Relaxed surfaces of TaSc2C2H2 (R-3m)

Miller indices refer to the conventional cell with roughly a = 3.2 Å, c = 24.0 Å. A slab's termination, or an adsorbate's site, needn't be the most stable one. Unless it was free, the lattice is the bulk crystal's, which may come from another functional.

A (0001) slab (4 C, 4 H, 4 Sc and 2 Ta atoms), relaxed in r2SCAN:
14
Lattice="3.2343 0 0 -1.6171 2.801 0 0 0 29.9084" pbc="T T F"
H 0 0 7.346
Sc 1.617 0.934 8.374
C 0 1.867 9.631
Ta 0 0 10.914
C 1.617 0.934 12.162
Sc 0 1.867 13.458
H 0 0 14.35
H 0 1.867 15.558
Sc 0 0 16.451
C 1.617 0.934 17.747
Ta 0 1.867 18.994
C 0 0 20.277
Sc 1.617 0.934 21.535
H 0 1.867 22.563

A (01-15) slab (10 C, 10 H, 10 Sc and 5 Ta atoms), relaxed in r2SCAN:
35
Lattice="3.2343 0 0 1.6171 9.3551 0 0 0 26.0201" pbc="T T F"
H 3.234 2.998 7.135
Sc 1.617 1.683 7.792
C 3.234 0.158 8.043
C 1.617 6.472 8.354
Ta 3.234 7.978 8.392
Sc 3.234 4.895 8.452
H 1.617 3.577 8.784
H 1.617 1.62 9.819
Sc 3.234 0.407 10.315
C 3.234 8.141 10.438
C 3.234 5.004 10.738
Ta 1.617 6.534 10.657
Sc 1.617 3.438 10.891
H 3.234 2.212 11.257
H 3.234 0.191 12.32
Sc 3.234 8.313 12.71
C 1.617 6.729 12.842
Ta 3.234 5.162 13.01
C 1.617 3.595 13.178
Sc 3.235 2.011 13.31
H 1.617 0.777 13.7
H 3.234 8.112 14.764
Sc 1.617 6.886 15.129
C 3.234 5.32 15.282
Ta 1.617 3.79 15.363
C 3.234 2.183 15.582
Sc 1.617 0.562 15.705
H 1.617 8.703 16.201
H 1.617 6.747 17.237
Ta 3.234 2.346 17.628
Sc 3.234 5.429 17.568
C 1.617 3.851 17.666
C 1.617 0.811 17.977
Sc 1.617 8.641 18.228
H 3.235 7.326 18.885

A (01-18) slab (10 C, 10 H, 10 Sc and 5 Ta atoms), relaxed in r2SCAN:
35
Lattice="3.2343 0 0 0 11.0234 0 0 0 23.8419" pbc="T T F"
H 1.617 2.955 7.309
Sc 0 4.256 7.505
C 1.617 5.775 7.718
H 1.617 0.579 7.836
Ta 0 7.223 8.089
C 1.617 8.76 8.071
Sc 0 10.301 8.145
Sc 1.617 2.213 9.389
H 0 0.907 9.471
C 0 3.781 9.676
Ta 1.617 5.302 9.974
C 0 6.906 10.115
H 0 9.8 10.09
Sc 1.617 8.516 10.353
Sc 0 0.311 11.482
H 1.617 10.084 11.602
C 1.617 1.874 11.695
Ta 0 3.432 11.921
C 1.617 4.99 12.147
H 1.617 7.803 12.24
Sc 0 6.552 12.36
Sc 1.617 9.371 13.489
C 0 10.981 13.727
H 0 8.087 13.752
Ta 1.617 1.562 13.868
C 0 3.083 14.166
H 0 5.957 14.371
Sc 1.617 4.651 14.453
Sc 0 7.586 15.696
C 1.617 9.127 15.771
Ta 0 10.664 15.753
H 1.617 6.284 16.006
C 1.617 1.089 16.124
Sc 0 2.608 16.337
H 1.617 3.909 16.533

A (0 1 -1 11) slab (12 C, 12 H, 12 Sc and 6 Ta atoms), relaxed in r2SCAN:
42
Lattice="3.2343 0 0 1.6171 13.0845 0 0 0 25.5234" pbc="T T F"
H 3.234 12.984 7.327
Sc 3.234 1.256 7.7
C 1.617 2.718 8.12
Ta 3.234 4.116 8.703
C 1.617 5.625 8.914
H 1.617 8.463 9.125
H 1.617 10.844 9.052
Sc 3.234 7.147 9.231
Sc 3.234 12.108 9.329
C 3.234 0.506 9.792
Ta 1.617 1.958 10.297
C 3.234 3.506 10.667
H 3.234 8.547 10.794
Sc 1.617 9.853 10.931
Sc 1.617 5.054 11.14
H 3.234 6.354 11.077
C 3.234 11.364 11.452
Ta 1.617 12.868 11.95
C 1.617 1.293 12.392
H 1.617 6.4 12.623
Sc 3.234 7.646 12.684
Sc 3.234 2.812 12.839
H 1.617 4.059 12.901
C 1.617 9.165 13.132
Ta 3.234 10.675 13.573
C 1.617 12.179 14.071
H 3.234 4.104 14.447
Sc 1.617 5.405 14.383
Sc 1.617 0.606 14.592
H 3.234 1.911 14.73
C 3.234 6.953 14.856
Ta 1.617 8.501 15.226
C 3.234 9.953 15.732
Sc 1.617 11.435 16.194
Sc 3.234 3.312 16.293
H 1.617 1.996 16.399
H 3.234 12.699 16.471
C 1.617 4.834 16.609
Ta 3.234 6.343 16.821
C 1.617 7.741 17.404
Sc 3.234 9.203 17.823
H 1.617 10.559 18.196
